Relaxed point defects in GaAlN2 (P-4m2)

Each is one defect in a periodic cell, named by the atoms that it adds and removes. Nearby atoms may have rearranged, and its site needn't be the most stable one. Unless it was free, the lattice is the bulk crystal's, which may come from another functional.

One N vacancy (Al40Ga40N79, charge +1), loosely relaxed in r2SCAN:
159
Lattice="6.2739 6.2739 0 -6.2739 6.2739 0 0 0 22.1432" pbc="T T T"
Ga -3.14 3.14 -0.001
Ga 3.14 3.14 -0.001
Ga -3.134 6.268 -0.001
Ga 3.134 6.267 -0.001
N -3.138 4.704 1.144
N 0 4.681 1.15
N 3.136 4.703 1.144
N -3.162 7.841 1.14
N 0 7.841 1.145
N 3.161 7.84 1.14
N -0.001 11.001 1.15
Ga -4.7 4.7 2.29
Ga -1.575 4.707 2.29
Ga 1.574 4.707 2.29
Ga 4.699 4.7 2.29
Ga -4.698 7.84 2.304
Ga -1.574 7.84 2.294
Ga 1.572 7.84 2.294
Ga 4.695 7.84 2.306
N -1.554 3.131 3.418
N 1.552 3.131 3.417
N -4.721 6.275 3.418
N -1.571 6.271 3.424
N 1.569 6.271 3.424
N 4.72 6.275 3.418
N -1.571 9.41 3.424
N 1.569 9.41 3.424
Ga 0 3.136 4.593
Ga -3.135 6.278 4.577
Ga -0.001 6.274 4.579
Ga 3.133 6.277 4.577
Ga -3.135 9.403 4.577
Ga -0.001 9.407 4.579
Ga 3.134 9.403 4.577
Ga -0.001 12.545 4.593
N -0.001 1.567 5.727
N -3.137 4.704 5.712
N 0 4.706 5.723
N 3.136 4.703 5.712
N -3.139 7.841 5.722
N -0.001 7.84 5.723
N 3.138 7.84 5.722
N -0.001 10.976 5.723
Al 1.569 1.567 6.793
Al -1.569 4.705 6.789
Al 1.569 4.705 6.789
Al 4.704 4.703 6.789
Al -1.568 7.841 6.79
Al 1.567 7.841 6.79
Al 4.704 7.841 6.793
Al 1.569 10.977 6.789
N -1.57 3.137 7.848
N 1.57 3.137 7.848
N -4.704 6.272 7.848
N -1.569 6.273 7.848
N 1.569 6.273 7.848
N 4.704 6.272 7.848
N -1.569 9.41 7.848
N 1.569 9.41 7.848
Al 0 3.137 8.929
Al 3.137 3.137 8.931
Al -3.136 6.273 8.931
Al 0 6.273 8.929
Al 3.136 6.273 8.931
Al 0 9.41 8.93
Al 3.136 9.41 8.931
Al 0 12.546 8.929
N 0 1.568 9.993
N -3.137 4.704 9.996
N 0 4.704 9.995
N 3.137 4.705 9.996
N -3.137 7.842 9.995
N 0 7.841 9.994
N 3.137 7.841 9.995
N 0 10.979 9.995
Al -1.568 1.568 11.071
Al 1.568 1.568 11.071
Al -1.569 4.705 11.072
Al 1.568 4.705 11.072
Al 4.706 4.705 11.072
Al -1.569 7.841 11.072
Al 1.568 7.842 11.072
Al 1.568 10.979 11.072
N -1.568 3.136 12.142
N 1.568 3.136 12.142
N -4.706 6.274 12.142
N -1.569 6.273 12.142
N 1.568 6.273 12.142
N 4.706 6.274 12.142
N -1.568 9.41 12.142
N 1.568 9.41 12.142
Al 0 -0.001 13.215
Al -3.137 3.136 13.214
Al 0 3.136 13.215
Al 3.137 3.136 13.214
Al -3.137 6.273 13.214
Al 0 6.274 13.214
Al 3.137 6.273 13.214
Al 0 9.41 13.214
N 0 1.568 14.291
N -3.137 4.705 14.288
N 0 4.705 14.29
N 3.137 4.705 14.288
N -3.137 7.842 14.289
N 0 7.842 14.29
N 3.137 7.842 14.289
N 0 10.979 14.289
Al -4.705 4.704 15.353
Al -1.569 4.705 15.353
Al 1.569 4.705 15.354
Al 4.705 4.704 15.353
Al -4.705 7.841 15.355
Al -1.569 7.842 15.354
Al 1.569 7.842 15.355
Al 4.704 7.841 15.355
N -1.571 3.138 16.419
N 1.571 3.137 16.419
N -4.703 6.272 16.419
N -1.569 6.272 16.419
N 1.569 6.273 16.419
N 4.703 6.272 16.419
N -1.568 9.411 16.419
N 1.569 9.411 16.419
Ga 0 3.137 17.559
Ga 3.139 3.138 17.565
Ga -3.135 6.271 17.565
Ga 0 6.273 17.564
Ga 3.135 6.271 17.565
Ga 0 9.41 17.564
Ga 3.135 9.411 17.565
Ga 0 12.546 17.559
N 0 1.568 18.713
N -3.137 4.704 18.73
N 0 4.702 18.72
N 3.137 4.705 18.73
N -3.134 7.841 18.719
N 0 7.841 18.719
N 3.134 7.841 18.718
N 0 10.981 18.72
Ga -4.705 7.841 19.838
Ga 4.704 7.841 19.838
Ga -1.562 4.707 19.854
Ga 1.563 4.707 19.854
Ga -1.566 7.841 19.852
Ga 1.566 7.841 19.852
Ga -1.563 10.976 19.855
Ga 1.562 10.976 19.855
N -1.565 3.121 21.013
N 1.564 3.121 21.013
N -4.709 6.288 21.013
N -1.57 6.272 21.007
N 1.569 6.272 21.008
N 4.709 6.288 21.014
N -1.57 9.411 21.007
N 1.569 9.411 21.008
Ga 0 3.143 22.129
Ga 0 6.269 22.137
Ga -0.001 9.413 22.137
Ga 0 12.541 22.131

One N vacancy (Al40Ga40N79, charge -1), loosely relaxed in r2SCAN:
159
Lattice="6.2739 6.2739 0 -6.2739 6.2739 0 0 0 22.1432" pbc="T T T"
Ga -3.105 3.127 0.014
Ga 3.104 3.126 0.014
Ga 0 6.217 0.013
Ga -3.169 6.282 0.014
Ga 3.169 6.281 0.014
Ga 0 9.465 0.013
N 0 4.56 1.102
N -3.137 4.705 1.144
N 3.136 4.704 1.144
N 0 7.841 1.145
N 0 11.122 1.102
N -3.283 7.841 1.19
N 3.282 7.841 1.189
Ga -4.713 4.733 2.277
Ga -1.561 4.674 2.277
Ga 1.561 4.675 2.277
Ga 4.712 4.734 2.277
Ga -1.626 7.841 2.276
Ga 1.626 7.841 2.277
Ga -1.314 1.567 2.407
Ga 1.313 1.567 2.408
N -1.564 6.267 3.416
N 1.562 6.267 3.416
N -1.564 9.415 3.416
N 1.563 9.415 3.416
N -1.584 3.182 3.498
N 1.583 3.182 3.499
N -4.69 6.226 3.498
N 4.69 6.226 3.498
Ga -0.001 3.16 4.605
Ga -3.118 6.261 4.582
Ga -0.001 6.278 4.559
Ga 3.118 6.261 4.581
Ga -3.119 9.421 4.582
Ga -0.001 9.404 4.559
Ga 3.118 9.421 4.581
Ga -0.001 12.523 4.605
N 0 1.567 5.748
N -3.126 7.841 5.739
N -0.001 7.841 5.733
N 3.125 7.841 5.74
N -3.138 4.704 5.764
N 0 4.731 5.759
N 3.136 4.705 5.764
N -0.001 10.952 5.758
Al -1.569 4.709 6.797
Al 1.568 4.709 6.798
Al -4.701 7.842 6.785
Al -1.565 7.841 6.789
Al 1.563 7.841 6.789
Al 4.701 7.842 6.784
Al -1.569 10.974 6.798
Al 1.567 10.974 6.798
N -1.569 3.135 7.866
N 1.568 3.135 7.866
N -4.706 6.274 7.866
N -1.568 6.278 7.872
N 1.568 6.278 7.873
N 4.705 6.274 7.866
N -1.568 9.405 7.872
N 1.567 9.405 7.873
Al -0.001 0.001 8.929
Al -3.136 3.135 8.931
Al 0 3.134 8.929
Al -3.138 6.275 8.93
Al -0.001 6.275 8.934
Al 3.138 6.274 8.931
Al -3.138 9.408 8.931
Al -0.001 9.408 8.934
N -0.001 1.567 10.005
N -3.137 4.705 10.004
N 0 4.704 10.004
N 3.136 4.704 10.004
N -3.139 7.841 10.007
N 0 7.841 10.01
N 3.138 7.842 10.006
N -0.001 10.979 10.004
Al -1.568 1.568 11.072
Al 1.567 1.567 11.072
Al -4.706 4.705 11.071
Al -1.569 4.704 11.071
Al 1.568 4.704 11.071
Al 4.705 4.705 11.071
Al -1.57 7.842 11.073
Al 1.569 7.842 11.073
N -1.569 3.136 12.142
N 1.568 3.136 12.142
N -4.705 6.273 12.142
N -1.57 6.272 12.142
N 1.569 6.272 12.142
N 4.705 6.273 12.142
N -1.57 9.411 12.142
N 1.569 9.411 12.142
Al 0 0 13.212
Al -3.136 3.136 13.214
Al 0 3.135 13.212
Al 3.136 3.137 13.214
Al -3.138 6.273 13.214
Al 0 6.271 13.211
Al 3.137 6.273 13.214
Al 0 9.411 13.212
N 0 1.567 14.278
N -3.137 4.704 14.28
N 0 4.703 14.277
N 3.137 4.705 14.281
N -3.138 7.842 14.28
N -0.001 7.841 14.274
N 3.138 7.841 14.28
N 0 10.979 14.276
Al -1.567 7.841 15.35
Al 1.566 7.841 15.349
Al -1.566 1.567 15.354
Al 1.566 1.567 15.354
Al -1.567 4.704 15.352
Al 1.566 4.704 15.352
Al -1.566 10.979 15.352
Al 1.566 10.978 15.353
N -1.565 3.136 16.4
N 1.565 3.136 16.4
N -4.709 6.272 16.4
N -1.563 6.273 16.395
N 1.563 6.274 16.395
N 4.709 6.272 16.4
N -1.563 9.409 16.395
N 1.563 9.408 16.395
Ga 0 3.144 17.572
Ga -3.134 6.273 17.554
Ga 0 6.279 17.565
Ga 3.134 6.273 17.554
Ga -3.134 9.409 17.554
Ga 0 9.402 17.565
Ga 3.134 9.409 17.554
Ga 0 12.538 17.572
N 0 1.567 18.693
N -3.137 4.704 18.678
N 0 4.72 18.705
N 3.137 4.704 18.678
N -3.112 7.841 18.683
N 0 7.841 18.713
N 3.111 7.841 18.683
N 0 10.962 18.705
Ga -4.682 7.841 19.827
Ga 4.682 7.841 19.827
Ga -1.581 4.725 19.851
Ga 1.581 4.724 19.851
Ga -1.566 7.841 19.874
Ga 1.565 7.841 19.874
Ga -1.581 10.958 19.851
Ga 1.581 10.958 19.851
N -1.612 3.151 20.932
N 1.612 3.151 20.932
N -4.662 6.257 20.932
N 4.662 6.257 20.932
N -1.575 6.279 21.017
N 1.575 6.279 21.017
N -1.575 9.404 21.017
N 1.575 9.404 21.017
Ga 0 0.248 22.026
Ga 0 2.885 22.027

One Ga vacancy (Al40Ga39N80, charge -3), relaxed in r2SCAN:
159
Lattice="6.2739 6.2739 0 -6.2739 6.2739 0 0 0 22.1432" pbc="T T T"
Ga 0 -0.001 0.037
Ga -0.001 3.135 0.022
Ga 3.136 3.136 0.008
Ga -3.137 6.273 0.032
Ga -0.001 6.273 0.021
Ga 3.136 6.273 0.032
Ga -0.001 9.412 0.022
Ga 3.136 9.41 0.008
N -0.001 1.579 1.127
N -3.123 4.69 1.113
N 0 4.706 1.132
N 3.122 4.69 1.113
N -0.001 7.84 1.132
N -3.124 7.857 1.114
N 3.122 7.856 1.114
N -0.001 10.968 1.126
Ga -4.714 4.739 2.334
Ga -1.575 4.705 2.313
Ga 1.574 4.706 2.314
Ga 4.712 4.739 2.334
Ga -4.714 7.807 2.334
Ga -1.575 7.841 2.314
Ga 1.574 7.84 2.314
Ga 4.713 7.808 2.334
N -4.614 6.273 3.35
N 4.613 6.273 3.35
N -1.568 3.141 3.428
N 1.566 3.141 3.427
N -1.554 6.273 3.434
N 1.553 6.273 3.434
N -1.568 9.406 3.428
N 1.566 9.406 3.427
Ga -0.001 3.064 4.612
Ga 3.136 3.136 4.581
Ga -3.203 6.273 4.56
Ga -0.001 6.273 4.587
Ga 3.202 6.273 4.559
Ga 3.136 9.41 4.581
Ga -0.001 9.482 4.612
N -3.132 4.703 5.744
N -0.001 4.72 5.743
N 3.131 4.704 5.744
N -3.132 7.842 5.744
N -0.001 7.826 5.743
N 3.131 7.842 5.744
N -0.001 1.684 5.848
N -0.001 10.862 5.847
Al -1.539 1.563 6.756
Al 1.538 1.562 6.756
Al -1.569 4.7 6.776
Al 1.568 4.7 6.776
Al -1.569 7.846 6.776
Al 1.568 7.847 6.776
Al -1.539 10.984 6.756
Al 1.537 10.984 6.755
N -1.587 3.154 7.898
N 1.586 3.154 7.898
N -4.694 6.273 7.882
N -1.569 6.273 7.879
N 1.568 6.273 7.878
N 4.692 6.273 7.883
N -1.587 9.392 7.897
N 1.586 9.392 7.898
Al -3.138 3.136 8.925
Al -0.001 3.134 8.898
Al 3.137 3.136 8.925
Al -3.141 6.273 8.915
Al -0.001 6.273 8.914
Al 3.139 6.273 8.915
Al 6.273 6.273 8.893
Al -0.001 9.413 8.898
N -0.001 1.566 10.01
N -3.139 4.709 10.027
N -0.001 4.707 10.017
N 3.137 4.709 10.026
N -3.139 7.838 10.027
N -0.001 7.84 10.017
N 3.137 7.838 10.026
N -0.001 10.98 10.01
Al -1.566 1.566 11.056
Al 1.564 1.566 11.055
Al -1.569 4.705 11.058
Al 1.567 4.705 11.057
Al -1.569 7.842 11.058
Al 1.567 7.842 11.057
Al -1.565 10.981 11.056
Al 1.564 10.981 11.055
N -1.567 3.135 12.15
N 1.566 3.136 12.149
N -1.567 9.411 12.15
N 1.566 9.411 12.149
N -4.71 6.273 12.153
N -1.567 6.273 12.153
N 1.566 6.273 12.153
N 4.709 6.273 12.153
Al -0.001 3.136 13.203
Al 3.136 3.136 13.2
Al -3.139 6.273 13.201
Al -0.001 6.273 13.205
Al 3.138 6.273 13.201
Al 6.273 6.273 13.207
Al -0.001 9.411 13.203
Al 3.136 9.41 13.2
N -0.001 1.569 14.285
N -3.138 4.704 14.281
N -0.001 4.704 14.285
N 3.136 4.704 14.282
N -3.138 7.843 14.281
N -0.001 7.843 14.284
N 3.136 7.842 14.282
N -0.001 10.978 14.285
Al 1.568 1.568 15.348
Al -4.705 4.704 15.348
Al -1.57 4.704 15.348
Al 1.569 4.704 15.348
Al 4.704 4.704 15.348
Al -1.57 7.843 15.348
Al 1.569 7.843 15.348
Al 4.704 7.842 15.348
N -1.57 3.136 16.4
N 1.569 3.136 16.4
N -4.705 6.273 16.398
N -1.571 6.273 16.398
N 1.569 6.273 16.398
N 4.703 6.273 16.398
N -1.57 9.41 16.4
N 1.568 9.41 16.4
Ga -0.001 3.135 17.567
Ga 3.136 3.136 17.569
Ga -3.138 6.273 17.566
Ga -0.001 6.273 17.563
Ga 3.136 6.273 17.566
Ga 6.273 6.273 17.563
Ga -0.001 9.412 17.567
Ga 3.136 9.41 17.569
N -0.001 1.565 18.694
N -3.139 4.706 18.696
N -0.001 4.706 18.692
N 3.137 4.706 18.696
N -3.139 7.84 18.696
N -0.001 7.84 18.692
N 3.137 7.84 18.696
N -0.001 10.982 18.694
Ga -4.709 4.709 19.867
Ga -1.569 4.706 19.864
Ga 1.567 4.706 19.864
Ga 4.707 4.709 19.868
Ga -4.709 7.838 19.868
Ga -1.569 7.84 19.864
Ga 1.567 7.84 19.864
Ga 4.707 7.838 19.868
N -1.564 3.136 20.973
N 1.563 3.136 20.973
N -4.706 6.273 20.988
N -1.567 6.273 20.982
N 1.566 6.273 20.982
N 4.705 6.273 20.989
N -1.564 9.41 20.973
N 1.563 9.41 20.973

One Ga vacancy (Al40Ga39N80, charge -2, atomic moments summing to 0.7 μB), loosely relaxed in r2SCAN:
159
Lattice="6.2739 6.2739 0 -6.2739 6.2739 0 0 0 22.1432" pbc="T T T"
Ga -0.001 -0.001 0.029
Ga -3.138 3.137 0
Ga -0.001 3.133 0.014
Ga 3.136 3.136 0
Ga -3.138 6.273 0.023
Ga -0.001 6.273 0.013
Ga 3.137 6.273 0.023
Ga -0.001 9.414 0.015
N -0.001 1.577 1.133
N -3.129 4.691 1.118
N -0.001 4.705 1.137
N 3.127 4.691 1.118
N -0.001 7.841 1.137
N -3.128 7.856 1.118
N 3.126 7.856 1.117
N -0.001 10.969 1.133
Ga -1.579 4.708 2.297
Ga 1.577 4.707 2.298
Ga -4.712 4.756 2.324
Ga 4.711 4.755 2.323
Ga -4.712 7.792 2.323
Ga -1.579 7.839 2.298
Ga 1.577 7.84 2.298
Ga 4.71 7.793 2.322
N -1.572 3.136 3.421
N 1.57 3.135 3.421
N -4.635 6.274 3.377
N -1.552 6.273 3.432
N 1.55 6.273 3.432
N 4.631 6.274 3.376
N -1.571 9.412 3.421
N 1.569 9.412 3.421
Ga -3.195 6.273 4.541
Ga 3.192 6.273 4.541
Ga -0.001 3.077 4.557
Ga 3.136 3.136 4.567
Ga -0.001 6.273 4.571
Ga 3.136 9.41 4.568
Ga -0.001 9.472 4.559
N -3.129 4.705 5.736
N -0.001 4.698 5.736
N 3.128 4.704 5.736
N -3.128 7.841 5.736
N -0.001 7.848 5.735
N 3.127 7.842 5.735
N -0.001 1.696 5.864
N -0.001 10.851 5.866
Al -4.695 4.715 6.778
Al -1.571 4.701 6.776
Al 1.57 4.701 6.776
Al 4.694 4.715 6.779
Al -4.694 7.83 6.779
Al -1.571 7.845 6.776
Al 1.569 7.845 6.776
Al 4.692 7.83 6.779
N -1.578 3.146 7.882
N 1.577 3.146 7.883
N -4.695 6.272 7.882
N -1.567 6.273 7.869
N 1.565 6.273 7.869
N 4.694 6.273 7.882
N -1.579 9.4 7.883
N 1.578 9.4 7.883
Al -3.137 3.136 8.928
Al -0.001 3.135 8.916
Al 3.136 3.136 8.928
Al -3.134 6.273 8.926
Al -0.001 6.273 8.921
Al 3.132 6.273 8.926
Al 6.273 6.273 8.915
Al -0.001 9.411 8.915
N -0.001 1.567 10.009
N -3.136 4.706 10.016
N -0.001 4.707 10.011
N 3.135 4.706 10.016
N -3.137 7.84 10.016
N -0.001 7.839 10.012
N 3.135 7.84 10.017
N -0.001 10.978 10.009
Al 1.567 1.566 11.065
Al -4.707 4.706 11.065
Al -1.568 4.704 11.067
Al 1.567 4.705 11.067
Al 4.706 4.706 11.065
Al -1.568 7.841 11.067
Al 1.567 7.842 11.067
Al 4.706 7.84 11.065
N -1.567 3.135 12.146
N 1.566 3.135 12.146
N -4.708 6.273 12.149
N -1.567 6.273 12.149
N 1.566 6.273 12.149
N 4.707 6.273 12.148
N -1.567 9.411 12.146
N 1.566 9.411 12.146
Al -3.138 3.136 13.208
Al -0.001 3.135 13.211
Al 3.136 3.136 13.208
Al -3.138 6.273 13.209
Al -0.001 6.273 13.213
Al 3.136 6.273 13.209
Al 6.273 6.273 13.213
Al -0.001 9.411 13.211
N -0.001 1.568 14.285
N -3.138 4.704 14.282
N -0.001 4.704 14.284
N 3.136 4.704 14.282
N -3.137 7.842 14.282
N -0.001 7.843 14.284
N 3.136 7.843 14.282
N -0.001 10.979 14.285
Al -1.57 1.569 15.354
Al 1.569 1.568 15.354
Al -1.57 4.704 15.354
Al 1.569 4.704 15.354
Al 4.704 4.704 15.354
Al -1.57 7.842 15.354
Al 1.569 7.842 15.354
Al 1.569 10.978 15.354
N -1.57 3.136 16.404
N 1.569 3.136 16.404
N -4.706 6.273 16.402
N -1.571 6.273 16.402
N 1.569 6.273 16.402
N 4.704 6.273 16.402
N -1.57 9.41 16.404
N 1.568 9.41 16.404
Ga -0.001 3.136 17.569
Ga 3.136 3.136 17.571
Ga -3.138 6.273 17.568
Ga -0.001 6.273 17.565
Ga 3.137 6.273 17.568
Ga 6.273 6.273 17.565
Ga -0.001 9.411 17.569
Ga 3.136 9.41 17.571
N -0.001 1.565 18.699
N -3.139 4.706 18.702
N -0.001 4.707 18.698
N 3.138 4.706 18.702
N -3.139 7.84 18.702
N -0.001 7.84 18.698
N 3.137 7.84 18.702
N -0.001 10.981 18.699
Ga 1.565 1.564 19.864
Ga -4.709 4.708 19.864
Ga -1.569 4.706 19.861
Ga 1.567 4.706 19.861
Ga 4.707 4.708 19.864
Ga -1.569 7.841 19.861
Ga 1.567 7.84 19.861
Ga 4.707 7.838 19.864
N -1.564 3.137 20.979
N 1.563 3.137 20.979
N -4.707 6.273 20.993
N -1.568 6.273 20.988
N 1.567 6.273 20.988
N 4.706 6.273 20.993
N -1.564 9.41 20.979
N 1.562 9.41 20.979

One Al vacancy (Al39Ga40N80, charge -3), relaxed in r2SCAN:
159
Lattice="6.2739 6.2739 0 -6.2739 6.2739 0 0 0 22.1432" pbc="T T T"
Ga -3.136 3.137 0.007
Ga 0.001 3.135 0.004
Ga -3.136 6.274 0.002
Ga 0.001 6.274 -0.002
Ga 3.138 6.274 0.002
Ga -3.136 9.411 0.007
Ga 0.001 9.413 0.004
N 0.001 1.563 1.126
N -3.136 4.708 1.132
N 0.001 4.707 1.125
N 3.138 4.707 1.132
N -3.136 7.841 1.132
N 0.002 7.841 1.125
N 3.138 7.84 1.132
N 0.001 10.985 1.126
Ga -4.707 4.713 2.3
Ga -1.565 4.707 2.299
Ga 1.567 4.706 2.299
Ga 4.71 4.712 2.3
Ga -4.707 7.836 2.3
Ga -1.565 7.842 2.299
Ga 1.567 7.842 2.299
Ga 4.709 7.835 2.3
N -1.559 3.134 3.401
N 1.561 3.134 3.402
N -4.706 6.274 3.424
N -1.565 6.274 3.414
N 1.567 6.274 3.414
N 4.707 6.274 3.424
N -1.559 9.414 3.402
N 1.561 9.415 3.402
Ga 0.001 0 4.618
Ga -3.136 3.137 4.573
Ga 0 3.129 4.597
Ga -3.137 6.274 4.611
Ga 0.001 6.274 4.594
Ga 3.138 6.274 4.611
Ga -3.136 9.411 4.572
Ga 0.001 9.418 4.597
N 0.001 1.577 5.721
N -3.122 4.684 5.689
N 0.001 4.704 5.712
N 3.124 4.683 5.689
N 0.001 7.844 5.712
N -3.122 7.865 5.689
N 3.124 7.864 5.689
N 0.001 10.971 5.721
Al -4.704 4.737 6.833
Al -1.575 4.706 6.799
Al 1.577 4.707 6.799
Al 4.707 4.737 6.833
Al -4.704 7.81 6.832
Al -1.575 7.84 6.799
Al 1.577 7.84 6.799
Al 4.707 7.811 6.832
N -4.514 6.274 7.728
N 4.517 6.274 7.728
N -1.569 3.148 7.848
N 1.572 3.148 7.847
N -1.535 6.273 7.846
N 1.539 6.273 7.847
N -1.568 9.399 7.847
N 1.571 9.398 7.847
Al -3.136 3.137 8.931
Al -3.156 6.273 8.906
Al 0.002 6.273 8.931
Al 3.16 6.274 8.906
Al -3.135 9.411 8.931
Al 0.002 3.116 8.957
Al 0.001 9.432 8.958
N -3.123 4.703 10.011
N 0.001 4.736 10.012
N 3.126 4.703 10.01
N -3.124 7.844 10.01
N 0.001 7.811 10.011
N 3.126 7.845 10.01
N 0.001 1.757 10.133
N 0.001 10.791 10.134
Al -1.537 1.567 11.031
Al 1.539 1.567 11.031
Al -1.537 10.98 11.031
Al 1.539 10.981 11.031
Al -1.566 4.698 11.065
Al 1.569 4.698 11.065
Al 1.568 7.85 11.065
Al -1.566 7.85 11.064
N -1.588 3.155 12.188
N 1.589 3.155 12.188
N -4.693 6.274 12.157
N -1.567 6.274 12.165
N 1.569 6.274 12.165
N 4.696 6.274 12.157
N -1.588 9.393 12.188
N 1.59 9.392 12.188
Al -3.136 3.137 13.214
Al 0 3.133 13.183
Al 3.138 3.137 13.215
Al -6.273 6.273 13.172
Al -3.141 6.273 13.196
Al 0.001 6.274 13.2
Al 3.143 6.274 13.196
Al 0.001 9.415 13.182
N 0.001 1.564 14.293
N -3.138 4.712 14.313
N 0.001 4.708 14.302
N 3.141 4.712 14.313
N -3.139 7.836 14.312
N 0.001 7.841 14.302
N 3.141 7.836 14.312
N 0.001 10.983 14.294
Al -1.562 1.565 15.337
Al 1.564 1.565 15.338
Al -4.71 4.709 15.337
Al -1.566 4.707 15.339
Al 1.569 4.707 15.339
Al -1.567 7.841 15.339
Al 1.569 7.841 15.339
Al -1.562 10.983 15.338
N -1.565 3.136 16.416
N 1.568 3.136 16.416
N -4.71 6.274 16.421
N -1.566 6.274 16.421
N 1.569 6.274 16.421
N 4.712 6.274 16.421
N -1.566 9.412 16.416
N 1.567 9.412 16.416
Ga -3.136 3.137 17.549
Ga 3.138 3.137 17.55
Ga 0.002 3.138 17.553
Ga -6.273 6.274 17.56
Ga -3.138 6.273 17.552
Ga 0.001 6.274 17.555
Ga 3.14 6.274 17.552
Ga 0.001 9.41 17.553
N 0.001 1.571 18.711
N -3.136 4.704 18.707
N 0.001 4.705 18.711
N 3.138 4.704 18.707
N -3.136 7.843 18.707
N 0.001 7.842 18.711
N 3.138 7.844 18.707
N 0.001 10.977 18.711
Ga -1.568 1.57 19.849
Ga 1.571 1.57 19.849
Ga -4.703 4.704 19.849
Ga -1.568 4.704 19.849
Ga 1.571 4.704 19.848
Ga -1.568 7.844 19.849
Ga 1.571 7.843 19.849
Ga -1.568 10.978 19.849
N -1.569 3.137 20.992
N 1.571 3.137 20.992
N -4.702 6.274 20.987
N -1.568 6.274 20.988
N 1.571 6.274 20.988
N 4.704 6.274 20.987
N -1.568 9.411 20.992
N 1.571 9.41 20.992
Ga -6.272 6.274 22.138

One Al vacancy (Al39Ga40N80, charge -2, atomic moments summing to 0.7 μB), relaxed in r2SCAN:
159
Lattice="6.2739 6.2739 0 -6.2739 6.2739 0 0 0 22.1432" pbc="T T T"
Ga -3.136 3.137 0.005
Ga 0.001 3.136 0.003
Ga -3.136 6.274 0.002
Ga 0.001 6.274 -0.001
Ga 3.138 6.274 0.002
Ga -3.136 9.411 0.005
Ga 0.001 9.412 0.003
N 0.001 1.565 1.134
N -3.137 4.707 1.138
N 0.001 4.707 1.134
N 3.139 4.707 1.138
N -3.137 7.841 1.138
N 0.001 7.841 1.134
N 3.139 7.841 1.138
N 0.001 10.982 1.134
Ga -1.564 1.564 2.299
Ga -4.707 4.71 2.3
Ga -1.566 4.706 2.298
Ga 1.569 4.706 2.298
Ga 4.709 4.71 2.299
Ga -4.707 7.838 2.3
Ga -1.566 7.842 2.298
Ga 1.569 7.842 2.298
N -1.561 3.135 3.416
N 1.563 3.135 3.416
N -4.708 6.274 3.431
N -1.568 6.274 3.423
N 1.57 6.274 3.423
N 4.71 6.274 3.43
N -1.561 9.413 3.416
N 1.564 9.413 3.416
Ga 0.001 0 4.613
Ga -3.135 3.137 4.577
Ga 0.001 3.131 4.596
Ga -3.139 6.274 4.602
Ga 0.001 6.274 4.588
Ga 3.141 6.274 4.602
Ga -3.136 9.411 4.577
Ga 0.001 9.417 4.596
N 0.001 1.574 5.734
N -3.129 4.691 5.705
N 0.001 4.706 5.719
N 3.132 4.691 5.705
N 0.001 7.842 5.719
N -3.129 7.857 5.706
N 3.132 7.857 5.705
N 0.001 10.974 5.734
Al -4.707 4.721 6.828
Al -1.573 4.709 6.794
Al 1.576 4.709 6.794
Al 4.709 4.721 6.828
Al -4.707 7.826 6.828
Al -1.574 7.839 6.794
Al 1.576 7.839 6.794
Al 4.71 7.827 6.828
N -4.509 6.274 7.75
N 4.511 6.274 7.749
N -1.569 3.152 7.85
N 1.572 3.152 7.85
N -1.539 6.274 7.848
N 1.541 6.274 7.848
N -1.57 9.396 7.85
N 1.572 9.396 7.85
Al -3.136 3.137 8.931
Al 0.001 3.139 8.94
Al -3.131 6.274 8.926
Al 0.001 6.274 8.931
Al 3.134 6.274 8.926
Al -3.136 9.411 8.931
Al 0.001 9.409 8.939
N -3.121 4.702 10.009
N 0.001 4.733 10.008
N 3.123 4.702 10.008
N -3.121 7.846 10.009
N 0.001 7.815 10.008
N 3.124 7.845 10.008
N 0.001 1.754 10.109
N 0.001 10.796 10.107
Al -1.55 1.564 11.035
Al 1.552 1.564 11.035
Al -1.55 10.984 11.034
Al 1.553 10.984 11.034
Al -1.564 4.699 11.068
Al 1.566 4.699 11.068
Al -1.564 7.849 11.068
Al 1.566 7.849 11.068
N -4.698 6.274 12.144
N 4.7 6.274 12.144
N -1.58 3.146 12.171
N 1.582 3.147 12.171
N -1.567 6.274 12.156
N 1.569 6.274 12.156
N -1.58 9.402 12.17
N 1.582 9.401 12.17
Al 0.001 0 13.179
Al -3.136 3.137 13.21
Al 0.001 3.132 13.191
Al 3.138 3.137 13.21
Al -3.141 6.274 13.197
Al 0.001 6.274 13.203
Al 3.142 6.274 13.197
Al 0.001 9.416 13.191
N 0.001 1.564 14.287
N -3.137 4.71 14.299
N 0.002 4.706 14.294
N 3.14 4.71 14.299
N -3.137 7.838 14.299
N 0.002 7.842 14.293
N 3.14 7.838 14.299
N 0.001 10.983 14.287
Al -1.564 1.566 15.34
Al 1.566 1.566 15.34
Al -4.707 4.708 15.34
Al -1.567 4.706 15.341
Al 1.57 4.706 15.341
Al -1.567 7.842 15.341
Al 1.57 7.842 15.341
Al -1.564 10.982 15.34
N -1.566 3.136 16.411
N 1.569 3.135 16.411
N -4.707 6.274 16.414
N -1.566 6.274 16.414
N 1.569 6.274 16.414
N 4.709 6.274 16.414
N -1.566 9.412 16.411
N 1.569 9.412 16.411
Ga -3.136 3.137 17.551
Ga 0.002 3.137 17.554
Ga -6.272 6.274 17.557
Ga -3.136 6.274 17.553
Ga 0.001 6.274 17.556
Ga 3.139 6.274 17.553
Ga -3.135 9.411 17.551
Ga 0.001 9.411 17.554
N 0.001 1.569 18.709
N -3.135 4.705 18.706
N 0.001 4.705 18.708
N 3.138 4.705 18.706
N -3.135 7.843 18.706
N 0.001 7.843 18.708
N 3.138 7.843 18.706
N 0.001 10.979 18.709
Ga -1.568 1.57 19.849
Ga -4.703 4.704 19.849
Ga -1.568 4.705 19.849
Ga 1.571 4.705 19.849
Ga -4.703 7.844 19.849
Ga -1.568 7.843 19.849
Ga 1.57 7.843 19.849
Ga -1.568 10.978 19.849
N -1.568 3.137 20.994
N 1.571 3.137 20.994
N -4.703 6.274 20.99
N -1.568 6.274 20.992
N 1.571 6.274 20.992
N 4.706 6.274 20.99
N -1.568 9.411 20.994
N 1.571 9.411 20.994
Ga -6.273 6.274 22.141
